Relaxed crystal structures

AlSnTaO6 (P312), relaxed in r2SCAN+rVV10:
{"group": "P312", "cell": {"a": 4.98, "c": 4.402}, "sites": [["Al", "1a", 0, 0, 0], ["Sn", "1c", "1/3", "2/3", 0], ["Ta", "1f", "2/3", "1/3", 0.5], ["O", "6l", 0.3257, 0.0132, 0.7575]]}

AlSnTaO6 (P321), relaxed in r2SCAN+rVV10:
{"group": "P321", "cell": {"a": 8.497, "c": 4.554}, "sites": [["Al", "1a", 0, 0, 0], ["Al", "2d", "1/3", "2/3", 0.496], ["Ta", "3e", 0.3632, 0, 0], ["Sn", "3f", 0.6989, 0, 0.5], ["O", "6g", 0.216, 0.0938, 0.2189], ["O", "6g", 0.5674, 0.1195, 0.264], ["O", "6g", 0.2172, 0.4531, 0.2675]]}

AlSnTaO6 (P21212), relaxed in r2SCAN+rVV10:
{"group": "P2_12_12", "cell": {"a": 4.525, "b": 4.773, "c": 35.332}, "sites": [["Sn", "2a", 0, 0, 0.0232], ["Sn", "2a", 0.5, 0.5, 0.0686], ["Sn", "2a", 0, 0, 0.1152], ["Sn", "2a", 0.5, 0.5, 0.1599], ["Ta", "2a", 0, 0, 0.2089], ["Al", "2a", 0.5, 0.5, 0.2426], ["Al", "2b", 0.5, 0, 0.2829], ["Ta", "2b", 0, 0.5, 0.3159], ["Ta", "2b", 0.5, 0, 0.3677], ["Al", "2b", 0, 0.5, 0.4004], ["Al", "2a", 0, 0, 0.4414], ["Ta", "2a", 0.5, 0.5, 0.474], ["O", "4c", 0.2939, 0.3176, 0.0228], ["O", "4c", 0.2066, 0.8184, 0.0691], ["O", "4c", 0.2913, 0.3199, 0.1145], ["O", "4c", 0.2083, 0.8272, 0.1616], ["O", "4c", 0.2716, 0.3276, 0.2045], ["O", "4c", 0.2668, 0.8268, 0.2441], ["O", "4c", 0.2682, 0.3264, 0.281], ["O", "4c", 0.2746, 0.8302, 0.3218], ["O", "4c", 0.2252, 0.3301, 0.3616], ["O", "4c", 0.2326, 0.8268, 0.4027], ["O", "4c", 0.2324, 0.3267, 0.439], ["O", "4c", 0.2252, 0.83, 0.4802]]}

AlSnTaO6 (P2), relaxed in r2SCAN+rVV10:
{"group": "P2", "cell": {"a": 4.527, "b": 8.556, "c": 4.928, "beta": 89.94}, "sites": [["Al", "1a", 0, 0, 0], ["Sn", "1b", 0, 0.1946, 0.5], ["Ta", "1c", 0.5, 0.3243, 0], ["Al", "1d", 0.5, 0.5186, 0.5], ["Sn", "1a", 0, 0.6588, 0], ["Ta", "1d", 0.5, 0.8596, 0.5], ["O", "2e", 0.2411, 0.0133, 0.3217], ["O", "2e", 0.2303, 0.1676, 0.8498], ["O", "2e", 0.2751, 0.3545, 0.334], ["O", "2e", 0.2666, 0.4955, 0.819], ["O", "2e", 0.2828, 0.6776, 0.337], ["O", "2e", 0.2271, 0.8482, 0.8265]]}

AlSnTaO6 (P21212), relaxed in r2SCAN+rVV10:
{"group": "P2_12_12", "cell": {"a": 4.531, "b": 4.905, "c": 8.568}, "sites": [["Sn", "2a", 0, 0, 0.0594], ["Al", "2b", 0, 0.5, 0.2588], ["Ta", "2b", 0.5, 0, 0.3952], ["O", "4c", 0.2275, 0.3391, 0.1005], ["O", "4c", 0.2419, 0.8203, 0.25], ["O", "4c", 0.2209, 0.3257, 0.4189]]}

AlSnTaO6 (Pnc2), relaxed in r2SCAN+rVV10:
{"group": "Pnc2", "cell": {"a": 5.004, "b": 4.579, "c": 16.684}, "sites": [["Al", "2a", 0, 0, 0], ["Sn", "2b", 0.5, 0, 0.1091], ["Ta", "2a", 0, 0.5, 0.1677], ["Al", "2b", 0.5, 0.5, 0.2773], ["Sn", "2a", 0, 0, 0.3326], ["Ta", "2b", 0.5, 0, 0.4421], ["O", "4c", 0.3207, 0.2281, 0.0148], ["O", "4c", 0.8479, 0.2287, 0.0907], ["O", "4c", 0.3287, 0.2766, 0.1876], ["O", "4c", 0.8142, 0.2808, 0.2578], ["O", "4c", 0.3432, 0.2379, 0.3496], ["O", "4c", 0.8295, 0.236, 0.4303]]}

AlSnTaO6 (Pbcn), relaxed in r2SCAN+rVV10:
{"group": "Pbcn", "cell": {"a": 4.53, "b": 17.632, "c": 4.781}, "sites": [["Al", "4c", 0, 0.04, 0.25], ["Sn", "4c", 0, 0.2063, 0.25], ["Ta", "4c", 0, 0.3928, 0.25], ["O", "8d", 0.2323, 0.0373, 0.5763], ["O", "8d", 0.2893, 0.2018, 0.5791], ["O", "8d", 0.2709, 0.3834, 0.5779]]}

AlSnTaO6 (P-421m), relaxed in r2SCAN+rVV10:
{"group": "P-42_1m", "cell": {"a": 4.62, "c": 9.142}, "sites": [["Al", "2c", 0, 0.5, 0.0822], ["Sn", "2c", 0, 0.5, 0.411], ["Ta", "2c", 0, 0.5, 0.7727], ["O", "4e", 0.2988, 0.7988, 0.0768], ["O", "4e", 0.3094, 0.8094, 0.409], ["O", "4e", 0.3051, 0.8051, 0.765]]}

AlSnTaO6 (P21), relaxed in r2SCAN+rVV10:
{"group": "P2_1", "cell": {"a": 4.553, "b": 8.508, "c": 9.841, "beta": 90.01}, "sites": [["Al", "2a", 0.0007, 0, 0.8758], ["Sn", "2a", -0.0047, 0.3531, 0.8571], ["Ta", "2a", 0.4984, 0.6865, 0.8896], ["Al", "2a", 0.5067, -0.0027, 0.3735], ["Sn", "2a", 0.0027, 0.3117, 0.3894], ["Ta", "2a", 0.5038, 0.644, 0.3583], ["O", "2a", 0.2327, 0.0134, 0.0342], ["O", "2a", 0.7748, -0.0059, 0.7154], ["O", "2a", 0.2354, 0.3452, 0.0412], ["O", "2a", 0.7187, 0.3332, 0.6996], ["O", "2a", 0.2422, 0.6668, 0.0475], ["O", "2a", 0.7194, 0.6588, 0.7108], ["O", "2a", 0.2747, -0.0078, 0.5369], ["O", "2a", 0.7163, 0.012, 0.2112], ["O", "2a", 0.2665, 0.326, 0.5563], ["O", "2a", 0.7686, 0.3368, 0.2033], ["O", "2a", 0.2707, 0.6465, 0.5337], ["O", "2a", 0.7751, 0.6585, 0.2056]]}
